Relaxed structures from a DFT study of an O vacancy near the interface of amorphous ZrO2 on amorphous Al2O3

They can include metastable forms and reference structures, such as a clean host or a free molecule. Learned potentials proposed many of the starting structures, and made any amorphous part.

A periodic cell (Al52O157Zr40, charge -1, net moment 1 μB), relaxed in r2SCAN:
249
Lattice="11 0 0 0 11 0 0 0 23.5601" pbc="T T T"
O 0.72 4.48 0.138
Al 3.294 7.102 0.094
Zr 0.039 6.531 0.167
Zr 4.632 2.209 0.402
Zr 1.117 9.427 0.393
O 9.617 3.075 0.507
O 3.737 5.369 0.542
O 7.12 7.245 0.476
O 2.314 0.109 0.572
Zr 8.14 1.762 0.809
O 10.129 8.252 1.069
Zr 8.071 8.892 1.072
Zr 4.503 9.939 1.054
O 1.686 7.514 1.291
O 4.4 7.721 1.427
O 8.637 10.907 1.382
O 0.862 1.907 1.648
O 7.452 4.963 1.581
O 6.336 9.79 1.755
Zr 5.362 5.725 1.877
O 4.34 1.016 1.971
O 5.008 3.605 1.977
O 10.258 5.84 2.126
Zr 0.031 3.768 2.16
O 0.77 9.778 2.404
O 6.962 1.556 2.538
O 3.348 9.806 2.726
Zr 2.083 0.539 2.752
O 1.623 4.265 3.113
Zr 10.692 7.974 3.087
O 8.521 8.914 3.119
O 6.669 6.692 3.334
Zr 3.04 7.864 3.302
Zr 8.307 5.318 3.402
O 3.972 6.068 3.382
O 9.504 3.562 3.542
Zr 7.455 10.756 3.474
Zr 5.198 2.294 3.557
O 1.33 7 3.951
O 9.126 0.718 4.15
O 3.326 1.471 4.117
O 6.953 3.873 4.15
O 0.974 0.735 4.44
O 9.406 6.931 4.388
O 6.044 9.533 4.431
O 4.402 3.796 4.653
Zr 2.677 4.935 4.672
Zr 7.466 7.922 4.861
Zr 8.394 2.463 5.001
O 10.921 8.887 4.994
O 6.549 1.347 5.066
O 3.48 8.335 5.257
Zr 10.437 10.777 5.499
O 7.513 5.946 5.631
O 8.455 9.699 5.6
O 1.845 3.344 5.699
Zr 5.853 4.663 5.889
Zr 2.342 1.373 5.958
O 10.093 5.093 6.178
Zr 10.896 7.088 6.167
Zr 4.835 9.536 6.155
O 10.036 1.957 6.258
O 1.592 5.816 6.272
O 4.182 5.843 6.255
O 4.181 0.484 6.368
O 7.589 3.421 6.645
O 6.519 8.327 6.656
O 1.323 10.806 6.721
O 4.873 3.267 7.164
Zr 0.558 4.057 7.178
Zr 3.079 7.031 7.439
O 1.171 8.079 7.445
Zr 5.84 1.502 7.504
Zr 8.441 5.216 7.516
O 9.976 10.401 7.545
O 9.343 7.319 7.587
Zr 7.858 9.697 7.572
O 7.855 0.813 7.677
O 6.391 5.355 7.876
O 5.886 10.405 7.926
O 1.328 2.221 7.952
O 3.809 8.867 7.966
Zr 9.646 1.549 8.285
O 9.781 3.652 8.359
Zr 0.814 9.857 8.464
O 0.535 5.513 8.604
O 4.173 1.172 9.015
Zr 5.056 4.327 8.971
O 6.295 2.604 9.216
O 4.069 6.213 9.291
O 3.098 3.765 9.377
O 8.548 5.608 9.535
O 8.414 9.255 9.478
O 10.975 0.603 9.587
Zr 4.365 10.13 9.563
O 2.278 10.595 9.681
Zr 2.209 1.84 9.784
Zr 9.507 7.417 9.909
Zr 1.927 5.425 10
O 8.992 2.122 10.144
O 0.135 8.675 10.053
O 5.765 8.577 10.235
O 0.869 3.672 10.589
Zr 9.57 4.072 10.581
O 2.271 7.33 10.577
O 5.873 0.029 10.734
Zr 5.574 1.971 11.024
O 5.427 4.159 11.041
O 10.568 6.029 11.141
Zr 4.363 7.319 11.076
Zr 7.311 9.625 11.193
O 3.614 9.216 11.416
Zr 10.183 0.893 11.499
O 3.652 1.817 11.459
O 8.475 7.854 11.592
Zr 1.512 8.935 11.721
O 1.282 1.454 11.758
O 8.231 0.342 11.963
O 8.165 4.441 12.065
Al 6.455 4.867 12.241
O 6.149 6.598 12.186
O 10.191 2.811 12.258
Al 0.907 3.263 12.342
O 10.914 10.124 12.334
Al 2.72 1.274 12.907
O 6.442 2.143 12.875
Al 10.745 6.284 12.896
Al 7.528 7.354 13.101
O 0.981 7.55 13.099
O 6.977 9.114 13.17
O 0.65 4.808 13.264
O 2.087 10.505 13.431
Al 8.092 1.374 13.496
O 2.193 2.919 13.566
O 9.054 6.294 13.675
Al 2.878 6.565 13.743
O 4.234 0.66 13.776
O 9.819 0.802 13.854
O 6.593 4.636 14.011
Al 8.372 4.571 14.102
Al 0.301 10.711 14.081
O 3.527 8.243 14.223
Al 5.604 1.567 14.346
O 8.624 2.853 14.444
Al 3.568 10.054 14.442
O 7.006 0.502 14.691
O 4.422 5.902 14.694
Al 1.516 4.12 14.84
Al 6.86 9.726 14.831
O 6.768 7.34 14.913
O 0.834 1.209 15.117
Al 10.209 2.153 15.092
O 1.991 5.846 15.238
Al 4.911 7.582 15.214
Al 5.418 4.63 15.308
O 10.792 9.667 15.411
O 5.221 2.827 15.549
O 10.826 3.836 15.518
O 5.201 9.537 15.468
O 8.217 9.198 15.833
O 8.408 5.215 15.966
O 3.085 10.846 15.96
Al 8.189 7.318 16.077
Al 2.179 1.361 16.233
O 2.385 3.211 16.176
O 9.969 7.087 16.37
O 9.603 1.23 16.488
Al 9.324 10.424 16.546
Al 10.229 5.193 16.604
Al 0.053 8.457 16.673
O 4.325 7.385 16.88
Al 2.258 6.256 16.972
O 5.845 4.884 17.069
Al 4.367 10.318 17.173
Al 5.491 2.424 17.324
O 1.621 7.924 17.333
O 5.288 0.756 17.49
O 7.237 2.852 17.54
Al 7.636 4.659 17.504
O 0.706 5.513 17.535
O 7.357 7.162 17.678
Al 8.492 1.653 17.751
O 10.342 9.686 17.821
O 8.024 10.971 17.825
O 2.46 1.553 17.944
Al 2.514 3.398 17.964
Al 5.619 7.635 18.019
O 9.57 4.372 18.108
O 3.177 5.191 18.081
O 5.549 9.357 18.22
O 2.981 10.066 18.383
O 4.383 3.171 18.589
Al 4.886 4.986 18.635
Al 2.143 8.648 18.868
Al 6.909 10.219 18.916
O 1.144 3.546 19.141
Al 0.129 5.053 19.213
O 7.603 5.11 19.249
O 9.124 2.049 19.32
Al 2.673 0.496 19.438
O 5.312 6.581 19.371
Al 10.688 10.361 19.421
Al 8.012 6.942 19.453
O 0.844 0.62 19.736
O 9.746 6.83 19.656
O 7.675 8.821 19.712
Al 8.799 3.828 19.771
O 0.687 8.973 19.84
O 1.124 6.221 20.175
O 3.047 7.902 20.162
O 6.694 0.405 20.285
Al 0.977 2.295 20.381
O 2.73 1.982 20.475
O 5.333 4.419 20.453
Al 3.963 3.194 20.567
Al 0.014 7.538 20.603
O 9.444 10.772 20.571
Al 8.255 1.266 20.712
O 10.235 4.228 20.74
O 3.732 10.611 20.761
O 7.813 3.027 21.043
Al 2.692 6.291 21.006
Al 5.713 6.063 21.18
O 7.272 6.925 21.179
O 2.969 4.504 21.337
Al 5.262 0.257 21.439
Al 7.248 8.662 21.421
Al 3.954 8.854 21.389
O 5.047 2.2 21.588
O 5.657 9.333 21.688
Al 6.36 3.444 21.842
O 4.316 6.927 21.939
O 0.425 2.386 22.089
O 0.066 8.046 22.309
Al 9.517 10.612 22.325
O 8.458 0.999 22.479
Al 10.329 3.831 22.548
O 6.363 5.05 22.603
O 8.408 9.269 22.595
O 1.948 6.328 22.663
O 9.409 5.483 22.948
Al 2.48 4.514 23.106
O 3.112 8.891 23.053
O 0.063 10.928 23.065
O 5.097 0.31 23.217
O 2.748 2.738 23.421
Al 1.255 1.493 23.476
O 6.576 2.671 23.488
Al 7.739 5.691 23.511

A periodic cell (Al52O157Zr40, charge +2), relaxed in HSE06:
249
Lattice="11 0 0 0 11 0 0 0 23.5601" pbc="T T T"
O 0.702 4.511 0.123
Zr 10.995 6.53 0.2
Zr 1.117 9.478 0.285
Zr 4.609 2.234 0.435
O 2.311 0.141 0.515
O 9.599 3.06 0.523
O 3.854 5.374 0.513
O 6.921 7.178 0.511
Zr 8.087 1.786 0.774
O 9.804 8.093 1.038
Zr 7.896 8.845 1.019
Zr 4.395 10.007 1.056
O 1.3 7.671 1.439
O 8.468 10.906 1.369
O 4.281 7.742 1.471
O 0.855 1.917 1.638
O 7.429 4.956 1.572
O 6.199 9.764 1.778
Zr 5.402 5.736 1.915
O 4.291 1.026 1.997
O 4.991 3.622 2.049
Zr 10.984 3.76 2.15
O 10.184 5.69 2.08
O 0.562 9.987 2.219
O 6.935 1.615 2.568
O 3.172 9.808 2.709
Zr 2.017 0.588 2.751
Zr 10.658 8.227 2.907
O 1.642 4.267 3.033
O 8.461 8.982 3.09
Zr 8.373 5.352 3.332
Zr 3.015 7.87 3.307
Zr 7.421 10.776 3.341
O 3.957 6.081 3.398
O 6.714 6.685 3.365
Zr 5.186 2.317 3.605
O 9.53 3.575 3.61
O 1.228 7.119 3.925
O 3.293 1.555 4.133
O 7.023 3.955 4.205
O 8.997 0.681 4.266
O 9.475 6.997 4.301
O 0.974 0.739 4.474
Zr 2.744 4.805 4.54
O 6.122 9.64 4.493
O 4.487 3.836 4.741
O 10.993 9.071 4.811
Zr 7.531 7.961 4.859
Zr 8.369 2.509 5.04
O 6.465 1.553 5.219
O 3.523 8.295 5.229
Zr 10.395 10.831 5.541
O 1.77 3.355 5.664
O 7.61 6.038 5.72
Zr 0.163 7.184 5.74
O 8.613 9.514 5.757
Zr 2.349 1.387 5.97
Zr 5.981 4.706 5.956
O 1.756 5.865 6.042
Zr 4.869 9.476 6.162
O 10.054 1.943 6.285
O 4.184 0.429 6.396
O 10.311 5.444 6.465
O 4.309 5.845 6.473
O 6.518 8.321 6.632
O 7.827 3.582 6.691
O 1.341 10.842 6.782
O 5.019 3.262 7.203
Zr 0.781 4.175 7.235
O 1.097 8.076 7.325
Zr 3.007 6.921 7.44
Zr 5.847 1.399 7.477
Zr 8.544 5.391 7.569
O 10.006 10.449 7.607
O 7.852 0.776 7.663
Zr 7.941 9.527 7.662
O 1.639 2.345 7.941
O 9.025 7.558 7.935
O 3.781 8.736 7.945
O 6.495 5.371 7.986
O 5.899 10.315 7.98
Zr 9.61 1.589 8.251
O 10.089 3.757 8.419
Zr 0.816 9.851 8.426
O 1.616 5.588 8.52
Zr 5.207 4.265 8.972
O 4.22 1.067 9.073
O 6.299 2.509 9.242
O 4.001 6.2 9.429
O 0.06 0.71 9.545
Zr 4.387 10.026 9.505
O 3.314 3.647 9.647
O 8.67 5.624 9.603
O 8.578 9.48 9.666
O 2.296 10.559 9.674
Zr 2.248 1.714 9.795
Zr 9.52 7.493 9.974
O 9.031 2.178 10.115
O 0.394 8.52 10.105
O 5.875 8.524 10.194
Zr 2.248 5.15 10.356
O 0.981 3.619 10.627
Zr 9.619 4.083 10.612
O 5.729 10.904 10.911
Zr 5.516 1.891 11.007
O 5.526 4.15 11.044
O 10.697 6.003 11.096
Zr 4.711 7.183 11.071
O 3.44 8.775 11.092
Zr 7.35 9.692 11.254
Zr 10.178 0.925 11.463
O 3.611 1.746 11.486
O 8.497 7.875 11.633
O 1.253 1.393 11.819
Zr 1.47 9.002 11.807
O 8.215 0.422 11.941
O 3.097 6.125 12
O 8.254 4.427 12.098
O 10.217 2.808 12.245
O 6.265 6.522 12.219
Al 6.553 4.748 12.287
O 10.891 10.118 12.328
Al 0.925 3.178 12.39
O 6.396 2.166 12.854
Al 10.779 6.224 12.864
Al 2.712 1.249 12.95
Al 7.608 7.345 13.146
O 1.066 7.478 13.056
O 0.763 4.796 13.22
O 7.012 9.098 13.184
O 2.093 10.445 13.407
Al 8.069 1.405 13.494
O 2.225 2.901 13.586
O 9.129 6.273 13.675
O 4.209 0.64 13.804
O 9.805 0.814 13.823
Al 2.747 6.587 13.767
O 6.627 4.622 14.048
O 3.554 8.207 14.037
Al 0.259 10.731 14.099
Al 8.405 4.582 14.187
Al 5.576 1.579 14.336
O 8.621 2.852 14.441
O 4.378 5.874 14.514
Al 3.587 10.024 14.457
O 6.979 0.515 14.661
Al 6.838 9.748 14.825
Al 1.511 4.098 14.868
O 6.784 7.293 14.888
O 0.829 1.209 15.086
Al 10.189 2.155 15.091
Al 4.914 7.548 15.116
O 1.968 5.846 15.246
Al 5.374 4.637 15.274
O 5.168 9.485 15.373
O 10.767 9.664 15.403
O 5.176 2.835 15.526
O 10.796 3.866 15.477
O 8.18 9.205 15.832
O 8.407 5.222 15.977
O 3.037 10.801 15.962
Al 8.17 7.339 16.096
Al 2.149 1.343 16.244
O 2.344 3.191 16.189
O 9.941 7.11 16.38
O 9.584 1.235 16.478
Al 10.201 5.21 16.628
Al 9.277 10.436 16.56
Al 0.018 8.478 16.696
O 4.31 7.333 16.768
O 5.8 4.9 17.027
Al 2.219 6.268 16.992
Al 4.278 10.343 17.224
Al 5.456 2.428 17.304
O 1.596 7.943 17.345
O 5.261 0.75 17.459
O 7.199 2.871 17.516
Al 7.586 4.682 17.503
O 0.667 5.543 17.554
Al 8.458 1.676 17.731
O 7.319 7.147 17.659
O 10.315 9.72 17.821
O 7.969 10.998 17.789
O 2.417 1.539 17.947
Al 2.487 3.388 17.977
Al 5.571 7.614 17.95
O 9.535 4.385 18.115
O 3.131 5.191 18.069
O 5.481 9.341 18.159
O 2.918 10.082 18.424
O 4.342 3.17 18.546
Al 4.835 4.977 18.605
Al 2.07 8.666 18.9
Al 6.824 10.252 18.858
O 1.11 3.568 19.134
Al 0.088 5.069 19.237
O 7.56 5.121 19.25
O 9.086 2.044 19.303
O 5.26 6.582 19.316
Al 7.979 6.964 19.432
Al 10.632 10.387 19.435
Al 2.602 0.524 19.468
O 7.618 8.857 19.639
O 9.708 6.84 19.669
O 0.784 0.648 19.761
Al 8.757 3.824 19.761
O 0.613 8.986 19.859
O 2.977 7.924 20.194
O 6.63 0.419 20.257
O 1.058 6.223 20.26
Al 0.909 2.336 20.386
O 5.262 4.425 20.414
O 2.67 2.027 20.47
Al 3.896 3.233 20.603
Al 10.953 7.555 20.64
O 9.375 10.767 20.579
Al 8.201 1.26 20.687
O 10.201 4.193 20.738
O 3.67 10.657 20.779
O 7.755 3.008 21.008
Al 2.639 6.32 21.049
Al 5.719 6.061 21.1
O 7.231 6.987 21.137
Al 7.189 8.723 21.338
Al 5.215 0.293 21.443
O 2.923 4.55 21.384
Al 3.919 8.91 21.354
O 4.986 2.228 21.613
O 5.608 9.384 21.649
Al 6.32 3.443 21.816
O 4.344 6.948 21.887
O 0.408 2.405 22.109
Al 9.441 10.614 22.333
O 0.056 8.067 22.351
O 8.399 1.015 22.473
O 6.388 5.055 22.507
Al 10.307 3.846 22.555
O 8.297 9.283 22.592
O 2.003 6.407 22.786
O 9.372 5.488 22.94
O 0.003 10.925 23.041
O 3.134 8.895 23.06
O 5.065 0.341 23.235
Al 2.484 4.559 23.155
Al 1.259 1.542 23.468
O 6.531 2.708 23.497
O 2.747 2.786 23.46
Al 7.697 5.688 23.49
Al 3.521 7.09 23.526

A periodic cell (Al52O157Zr40, charge +1, net moment 1 μB), relaxed in HSE06:
249
Lattice="11 0 0 0 11 0 0 0 23.5601" pbc="T T T"
Al 3.264 7.136 0.092
O 0.684 4.511 0.155
Zr 10.999 6.556 0.167
Zr 4.601 2.232 0.419
Zr 1.082 9.468 0.386
O 9.588 3.079 0.526
O 7.088 7.26 0.49
O 2.274 0.147 0.586
O 3.715 5.411 0.559
Zr 8.101 1.787 0.804
Zr 8.018 8.908 1.048
O 10.065 8.277 1.053
Zr 4.454 9.979 1.058
O 1.619 7.564 1.28
O 4.345 7.756 1.445
O 8.548 10.937 1.413
O 7.398 4.993 1.588
O 0.843 1.947 1.677
O 6.284 9.799 1.752
Zr 5.318 5.76 1.895
O 4.318 1.052 1.99
O 4.973 3.645 2.007
O 10.197 5.845 2.11
Zr 10.989 3.806 2.16
O 0.718 9.833 2.376
O 6.942 1.607 2.586
O 3.291 9.844 2.716
Zr 2.06 0.58 2.76
Zr 10.635 8.069 3.049
O 1.581 4.3 3.121
O 8.477 8.94 3.109
Zr 2.976 7.906 3.271
Zr 8.286 5.346 3.371
O 3.92 6.11 3.384
O 6.646 6.69 3.383
Zr 7.416 10.773 3.414
Zr 5.178 2.357 3.583
O 9.476 3.599 3.562
O 1.238 7.107 3.913
O 3.309 1.543 4.132
O 9.046 0.714 4.196
O 6.956 3.927 4.202
O 9.391 6.96 4.381
O 0.977 0.741 4.468
O 6.071 9.586 4.473
Zr 2.688 4.934 4.612
O 4.432 3.878 4.699
Zr 7.467 7.947 4.863
Zr 8.348 2.495 5.002
O 10.894 8.968 4.953
O 6.481 1.465 5.162
O 3.489 8.349 5.181
Zr 10.398 10.83 5.51
O 1.85 3.38 5.704
O 7.537 5.993 5.708
O 8.491 9.647 5.669
Zr 2.343 1.386 5.96
Zr 5.881 4.716 5.964
Zr 10.927 7.161 6.044
O 1.618 5.918 6.119
Zr 4.808 9.456 6.155
O 10.002 1.921 6.269
O 10.234 5.2 6.325
O 4.15 0.418 6.382
O 4.185 5.845 6.454
O 7.736 3.503 6.675
O 6.523 8.329 6.656
O 1.314 10.833 6.755
O 4.932 3.254 7.185
Zr 0.765 4.135 7.245
O 1.121 8.092 7.436
Zr 5.793 1.429 7.473
Zr 8.518 5.273 7.519
Zr 2.9 6.888 7.566
Zr 7.86 9.684 7.581
O 9.963 10.455 7.567
O 7.812 0.799 7.701
O 9.409 7.347 7.659
O 1.542 2.272 7.934
O 5.862 10.349 7.95
O 6.449 5.33 7.968
O 3.783 8.72 7.966
Zr 9.602 1.593 8.251
O 10.017 3.728 8.411
Zr 0.799 9.899 8.434
O 1.587 5.477 8.52
O 4.185 1.072 9.036
Zr 5.112 4.263 8.991
O 6.258 2.52 9.22
O 10.983 0.66 9.55
O 4.014 6.176 9.455
O 8.486 9.283 9.504
Zr 4.365 10.032 9.506
O 3.251 3.651 9.645
O 8.664 5.627 9.553
O 2.275 10.559 9.696
Zr 2.272 1.792 9.789
Zr 9.551 7.448 9.895
O 9.008 2.174 10.128
O 0.303 8.594 10.087
O 5.861 8.531 10.187
Zr 2.142 5.269 10.502
O 0.846 3.639 10.589
Zr 9.631 4.062 10.592
O 5.789 10.918 10.837
Zr 5.552 1.894 11.011
O 5.539 4.135 11.047
O 10.717 6.034 11.069
Zr 4.693 7.19 11.07
O 3.489 8.84 11.144
Zr 7.364 9.644 11.195
Zr 10.193 0.918 11.468
O 3.659 1.718 11.487
O 8.552 7.866 11.592
Zr 1.481 8.994 11.732
O 1.283 1.421 11.768
O 8.244 0.364 11.915
O 8.275 4.442 12.101
O 3.184 6.127 12.098
O 6.289 6.537 12.191
O 10.206 2.787 12.273
Al 6.569 4.771 12.264
O 10.924 10.13 12.327
Al 0.917 3.179 12.352
Al 10.793 6.252 12.842
Al 2.727 1.245 12.932
O 6.435 2.142 12.851
O 1.088 7.493 13.036
Al 7.642 7.347 13.113
O 7.033 9.093 13.142
O 0.791 4.815 13.158
O 2.112 10.462 13.392
Al 8.087 1.379 13.478
O 2.207 2.891 13.569
O 9.152 6.282 13.663
O 4.223 0.656 13.817
O 9.81 0.791 13.832
Al 2.776 6.617 13.801
O 6.641 4.64 14.027
O 3.561 8.226 14.089
Al 0.286 10.719 14.092
Al 8.422 4.571 14.151
Al 5.604 1.576 14.343
O 8.619 2.838 14.438
Al 3.593 10.037 14.453
O 7.001 0.496 14.649
O 4.403 5.905 14.572
Al 1.524 4.091 14.842
Al 6.863 9.727 14.799
O 6.808 7.325 14.879
O 0.831 1.203 15.093
Al 10.193 2.145 15.079
Al 4.935 7.574 15.148
O 1.972 5.839 15.237
Al 5.408 4.656 15.272
O 10.801 3.872 15.432
O 5.194 9.504 15.379
O 10.79 9.657 15.4
O 5.2 2.86 15.506
O 8.204 9.212 15.824
O 8.415 5.221 15.962
O 3.037 10.79 15.959
Al 8.181 7.349 16.101
Al 2.163 1.337 16.24
O 2.351 3.19 16.18
O 9.951 7.106 16.381
O 9.589 1.24 16.483
Al 10.206 5.202 16.605
Al 9.294 10.441 16.555
Al 0.032 8.476 16.694
O 4.342 7.378 16.802
O 5.823 4.9 17.034
Al 2.213 6.25 16.99
Al 4.312 10.343 17.203
Al 5.464 2.453 17.285
O 1.604 7.926 17.34
O 5.248 0.782 17.386
O 7.21 2.865 17.501
Al 7.613 4.664 17.492
O 0.676 5.508 17.528
Al 8.461 1.67 17.739
O 7.332 7.174 17.671
O 10.33 9.723 17.816
O 7.991 10.987 17.81
O 2.438 1.542 17.944
Al 2.503 3.387 17.972
Al 5.593 7.647 17.987
O 9.545 4.372 18.097
O 3.156 5.191 18.056
O 5.523 9.378 18.182
O 2.945 10.077 18.406
O 4.367 3.182 18.561
Al 4.864 4.995 18.616
Al 2.099 8.66 18.888
Al 6.884 10.228 18.909
O 1.126 3.555 19.135
Al 0.101 5.054 19.218
O 7.57 5.113 19.232
O 9.066 2.063 19.313
O 5.274 6.598 19.341
Al 10.657 10.389 19.43
Al 2.634 0.511 19.462
Al 7.975 6.945 19.453
O 9.708 6.825 19.659
O 7.639 8.833 19.699
O 0.813 0.644 19.76
Al 8.766 3.837 19.77
O 0.633 8.982 19.837
O 1.093 6.235 20.171
O 3.003 7.925 20.181
O 6.651 0.42 20.274
Al 0.951 2.326 20.398
O 5.291 4.443 20.439
O 2.706 2.014 20.465
Al 3.931 3.227 20.587
Al 10.972 7.542 20.603
O 9.402 10.796 20.569
Al 8.209 1.284 20.711
O 10.213 4.217 20.737
O 3.694 10.636 20.77
O 7.781 3.044 21.05
Al 2.654 6.314 21.021
Al 5.67 6.082 21.169
O 7.224 6.949 21.167
Al 5.225 0.277 21.446
O 2.939 4.532 21.359
Al 7.205 8.685 21.406
Al 3.919 8.879 21.397
O 5.014 2.231 21.607
O 5.621 9.363 21.684
Al 6.331 3.462 21.849
O 4.28 6.954 21.94
O 0.411 2.413 22.11
O 0.021 8.045 22.308
Al 9.477 10.634 22.319
O 8.416 1.019 22.487
Al 10.299 3.848 22.559
O 6.334 5.071 22.589
O 8.354 9.3 22.593
O 1.914 6.351 22.679
O 9.375 5.491 22.952
Al 2.453 4.548 23.126
O 3.084 8.927 23.066
O 0.014 10.944 23.076
O 5.044 0.339 23.227
O 2.73 2.777 23.45
Al 1.23 1.538 23.503
O 6.538 2.694 23.51
Al 7.701 5.706 23.51

A periodic cell (Al52O157Zr40), relaxed in HSE06:
249
Lattice="11 0 0 0 11 0 0 0 23.5601" pbc="T T T"
Al 3.274 7.131 0.096
O 0.701 4.505 0.156
Zr 0.015 6.55 0.174
Zr 4.621 2.227 0.423
Zr 1.097 9.459 0.393
O 9.603 3.078 0.527
O 7.104 7.259 0.494
O 2.288 0.14 0.59
O 3.728 5.407 0.561
Zr 8.118 1.779 0.807
O 10.081 8.271 1.062
Zr 8.03 8.911 1.063
Zr 4.467 9.974 1.062
O 1.646 7.554 1.274
O 4.361 7.754 1.445
O 8.569 10.932 1.412
O 7.41 4.993 1.596
O 0.854 1.945 1.678
O 6.297 9.802 1.757
Zr 5.33 5.76 1.899
O 4.329 1.048 1.991
O 4.985 3.643 2.006
O 10.214 5.844 2.113
Zr 10.995 3.806 2.165
O 0.735 9.816 2.382
O 6.943 1.602 2.56
O 3.304 9.842 2.719
Zr 2.067 0.578 2.765
O 1.592 4.314 3.107
Zr 10.637 8.063 3.064
O 8.482 8.943 3.116
Zr 2.983 7.906 3.275
Zr 8.282 5.344 3.39
O 3.927 6.109 3.384
O 6.649 6.695 3.378
Zr 7.414 10.784 3.436
Zr 5.179 2.352 3.585
O 9.479 3.598 3.562
O 1.248 7.102 3.912
O 3.295 1.557 4.12
O 9.061 0.721 4.185
O 6.951 3.924 4.206
O 9.39 6.956 4.383
O 0.974 0.727 4.463
O 6.061 9.575 4.467
Zr 2.688 4.938 4.614
O 4.426 3.871 4.707
Zr 7.466 7.952 4.869
Zr 8.35 2.491 5.001
O 10.888 8.96 4.969
O 6.495 1.434 5.099
O 3.477 8.352 5.186
Zr 10.393 10.831 5.523
O 1.82 3.375 5.668
O 7.531 5.988 5.699
O 8.476 9.667 5.654
Zr 2.327 1.383 5.965
Zr 5.872 4.716 5.978
O 1.627 5.91 6.136
Zr 10.927 7.154 6.065
Zr 4.8 9.465 6.156
O 4.137 0.421 6.335
O 10.005 1.93 6.268
O 10.234 5.178 6.294
O 4.188 5.872 6.432
O 7.735 3.49 6.672
O 6.52 8.333 6.654
O 1.267 10.86 6.763
O 4.907 3.273 7.21
Zr 0.758 4.128 7.218
O 1.144 8.092 7.433
Zr 5.744 1.434 7.512
Zr 8.523 5.263 7.514
Zr 2.936 6.909 7.583
O 9.433 7.304 7.639
Zr 7.821 9.725 7.575
O 9.919 10.467 7.582
O 7.776 0.828 7.677
O 1.581 2.313 7.923
O 5.83 10.359 7.925
O 6.452 5.307 7.957
O 3.8 8.719 7.978
Zr 9.57 1.615 8.254
O 10.03 3.737 8.409
O 1.582 5.486 8.523
Zr 0.748 9.879 8.455
O 4.09 1.06 8.947
Zr 5.128 4.274 9.036
O 6.214 2.486 9.239
O 10.993 0.722 9.525
O 8.615 5.598 9.536
O 4.08 6.098 9.453
O 8.383 9.251 9.476
Zr 4.339 10.071 9.543
O 3.244 3.644 9.749
O 2.232 10.505 9.698
Zr 2.258 1.772 9.789
Zr 9.486 7.445 9.911
O 0.116 8.681 10.043
O 8.963 2.184 10.111
O 5.771 8.536 10.223
Zr 2.123 5.292 10.435
O 0.844 3.696 10.62
Zr 9.593 4.07 10.613
O 2.306 7.305 10.575
O 5.868 10.985 10.684
Zr 5.583 1.916 11.09
O 5.569 4.074 11.079
O 10.631 6.036 11.075
Zr 4.425 7.336 11.113
Zr 7.303 9.624 11.194
O 3.629 9.192 11.407
Zr 10.188 0.88 11.464
O 3.681 1.608 11.467
O 8.475 7.856 11.591
Zr 1.52 8.935 11.674
O 1.285 1.442 11.751
O 8.239 0.343 11.927
O 8.23 4.466 12.102
O 10.179 2.761 12.25
O 6.167 6.586 12.204
Al 6.517 4.859 12.273
O 10.931 10.145 12.296
Al 0.885 3.187 12.364
Al 2.72 1.219 12.927
O 6.448 2.095 12.912
Al 10.761 6.284 12.854
O 0.984 7.555 13.029
Al 7.558 7.353 13.112
O 0.692 4.8 13.191
O 6.991 9.111 13.16
O 2.095 10.464 13.42
Al 8.101 1.347 13.503
O 2.201 2.893 13.55
O 9.096 6.298 13.672
O 4.223 0.646 13.84
O 9.817 0.774 13.847
Al 2.928 6.481 13.751
O 6.637 4.63 14.03
Al 8.414 4.566 14.126
O 3.572 8.187 14.144
Al 0.298 10.69 14.069
Al 5.614 1.528 14.396
O 8.639 2.834 14.437
Al 3.573 10.011 14.447
O 7.024 0.467 14.7
O 4.457 5.874 14.683
Al 1.527 4.087 14.838
Al 6.863 9.694 14.835
O 6.795 7.348 14.907
O 0.84 1.193 15.094
Al 10.209 2.131 15.088
O 2.01 5.811 15.225
Al 4.931 7.564 15.201
Al 5.454 4.613 15.318
O 5.192 9.507 15.44
O 10.791 9.656 15.406
O 10.821 3.843 15.472
O 5.239 2.825 15.555
O 8.221 9.19 15.847
O 8.422 5.209 15.973
O 3.049 10.78 15.969
Al 8.2 7.323 16.097
Al 2.174 1.322 16.235
O 2.372 3.172 16.172
O 9.972 7.086 16.383
O 9.608 1.228 16.494
Al 10.228 5.188 16.605
Al 9.321 10.425 16.551
Al 0.052 8.46 16.682
O 4.34 7.375 16.859
Al 2.248 6.238 16.969
O 5.856 4.879 17.074
Al 4.343 10.309 17.186
Al 5.494 2.422 17.329
O 1.62 7.91 17.336
O 5.272 0.752 17.433
O 7.238 2.85 17.544
Al 7.643 4.657 17.517
O 0.704 5.495 17.528
O 7.355 7.155 17.684
Al 8.495 1.655 17.757
O 10.353 9.703 17.82
O 8.023 10.975 17.83
O 2.453 1.532 17.943
Al 2.515 3.376 17.963
Al 5.618 7.633 18.014
O 9.568 4.369 18.11
O 3.176 5.171 18.056
O 5.546 9.359 18.206
O 2.971 10.06 18.405
O 4.382 3.164 18.586
Al 4.879 4.98 18.63
Al 2.125 8.643 18.879
Al 6.902 10.221 18.916
O 1.145 3.541 19.141
Al 0.129 5.045 19.216
O 9.109 2.053 19.329
O 7.602 5.107 19.258
O 5.295 6.579 19.363
Al 10.679 10.369 19.43
Al 2.657 0.496 19.453
Al 8.001 6.939 19.465
O 9.732 6.826 19.671
O 7.658 8.824 19.711
O 0.835 0.627 19.759
Al 8.794 3.828 19.783
O 0.665 8.971 19.841
O 1.117 6.224 20.173
O 3.026 7.913 20.181
O 6.676 0.41 20.286
Al 0.972 2.306 20.398
O 2.724 1.994 20.473
O 5.314 4.428 20.452
Al 3.948 3.21 20.585
Al 0.001 7.535 20.609
O 9.429 10.779 20.576
Al 8.236 1.271 20.717
O 10.237 4.217 20.748
O 3.718 10.624 20.77
Al 2.677 6.303 21.022
O 7.801 3.03 21.052
Al 5.692 6.072 21.179
O 7.245 6.942 21.181
Al 5.244 0.268 21.45
O 2.96 4.52 21.36
Al 7.224 8.678 21.416
Al 3.938 8.871 21.397
O 5.032 2.217 21.608
O 5.639 9.353 21.695
Al 6.349 3.454 21.847
O 4.299 6.945 21.947
O 0.429 2.403 22.112
O 0.042 8.042 22.315
Al 9.498 10.622 22.325
O 8.441 1.009 22.49
Al 10.32 3.843 22.563
O 6.355 5.061 22.597
O 8.371 9.292 22.603
O 1.93 6.342 22.676
O 9.391 5.488 22.959
Al 2.47 4.541 23.127
O 3.099 8.922 23.065
O 0.032 10.936 23.082
O 5.059 0.333 23.23
Al 1.248 1.532 23.506
O 6.556 2.685 23.506
O 2.749 2.77 23.453
Al 7.718 5.705 23.519
